Relaxed surfaces of NiBe (Pm-3m)

Miller indices refer to the conventional cell with roughly a = 2.6 Å. A slab's termination, or an adsorbate's site, needn't be the most stable one. Unless it was free, the lattice is the bulk crystal's, which may come from another functional.

A (110) slab (4 Be and 4 Ni atoms), relaxed in RPBE:
8
Lattice="2.6333 0 0 0 3.724 0 0 0 19.5661" pbc="T T F"
Ni 0 0 7.042
Be 1.317 1.862 6.983
Be 1.317 0 8.85
Ni 0 1.862 8.856
Ni 0 0 10.71
Be 1.317 1.862 10.716
Ni 0 1.862 12.524
Be 1.317 0 12.583

A (110) slab with C added as an adsorbate (16 Be, 1 C and 16 Ni atoms), relaxed in RPBE with the first 16 atoms held:
33
Lattice="5.2666 3.724 0 -5.2666 3.724 0 0 0 19.5661" pbc="T T F"
Be -1.317 1.862 5.733
Be 1.317 1.862 5.733
Be -1.317 5.586 5.733
Be 1.317 5.586 5.733
Ni 0 0 5.792
Ni -2.633 3.724 5.792
Ni 0 3.724 5.792
Ni 2.633 3.724 5.792
Ni -2.633 1.862 7.606
Ni 0 1.862 7.606
Ni 2.633 1.862 7.606
Be -3.95 3.724 7.6
Be -1.317 3.724 7.6
Be 1.317 3.724 7.6
Be 3.95 3.724 7.6
Ni 0 5.586 7.606
Ni -2.648 3.724 9.446
Ni 2.648 3.724 9.446
Ni 0 0 9.493
Be -1.304 1.868 9.463
Be 1.304 1.868 9.463
Ni 0 3.724 9.464
Be -1.304 5.58 9.463
Be 1.304 5.58 9.463
Ni -2.633 1.862 11.222
Ni 2.633 1.862 11.222
Ni 0 1.95 11.332
Be -3.982 3.724 11.313
Be 3.982 3.724 11.313
Ni 0 5.498 11.332
Be -1.581 3.724 11.445
Be 1.581 3.724 11.445
C 0 3.724 11.996

A (110) slab with C added as an adsorbate (16 Be, 1 C and 16 Ni atoms), relaxed in RPBE with the first 16 atoms held:
33
Lattice="5.2666 3.724 0 -5.2666 3.724 0 0 0 19.5661" pbc="T T F"
Be -1.317 1.862 5.733
Be 1.317 1.862 5.733
Be -1.317 5.586 5.733
Be 1.317 5.586 5.733
Ni 0 0 5.792
Ni -2.633 3.724 5.792
Ni 0 3.724 5.792
Ni 2.633 3.724 5.792
Ni -2.633 1.862 7.606
Ni 0 1.862 7.606
Ni 2.633 1.862 7.606
Be -3.95 3.724 7.6
Be -1.317 3.724 7.6
Be 1.317 3.724 7.6
Be 3.95 3.724 7.6
Ni 0 5.586 7.606
Be 1.377 1.862 9.413
Be -1.317 5.586 9.412
Be 1.257 5.586 9.413
Ni -0.008 0.033 9.485
Be -1.317 1.862 9.509
Ni -2.625 3.692 9.485
Ni -0.008 3.692 9.485
Ni 2.641 3.757 9.485
Ni -2.541 5.586 11.228
Ni -0.092 5.586 11.228
Ni 0.262 1.862 11.323
Be -3.95 3.724 11.35
Be 1.317 3.724 11.35
Ni 2.371 5.586 11.323
Be -1.317 3.597 11.51
Be 3.95 3.851 11.51
C -1.317 1.862 12.095

A (110) slab with O added as an adsorbate (16 Be, 16 Ni and 1 O atoms), relaxed in RPBE with the first 16 atoms held:
33
Lattice="5.2666 3.724 0 -5.2666 3.724 0 0 0 19.5661" pbc="T T F"
Be -1.317 1.862 5.733
Be 1.317 1.862 5.733
Be -1.317 5.586 5.733
Be 1.317 5.586 5.733
Ni 0 0 5.792
Ni -2.633 3.724 5.792
Ni 0 3.724 5.792
Ni 2.633 3.724 5.792
Ni -2.633 1.862 7.606
Ni 0 1.862 7.606
Ni 2.633 1.862 7.606
Be -3.95 3.724 7.6
Be -1.317 3.724 7.6
Be 1.317 3.724 7.6
Be 3.95 3.724 7.6
Ni 0 5.586 7.606
Ni 0 0 9.412
Be -1.308 1.874 9.454
Be 1.308 1.874 9.454
Ni -2.675 3.724 9.478
Ni 0 3.724 9.488
Ni 2.675 3.724 9.478
Be -1.308 5.574 9.454
Be 1.308 5.574 9.454
Ni -2.633 1.862 11.227
Ni 2.633 1.862 11.227
Ni 0 1.9 11.288
Be -1.331 3.724 11.307
Be 1.331 3.724 11.307
Ni 0 5.548 11.288
Be -3.901 3.724 11.518
Be 3.901 3.724 11.518
O 0 0 12.261
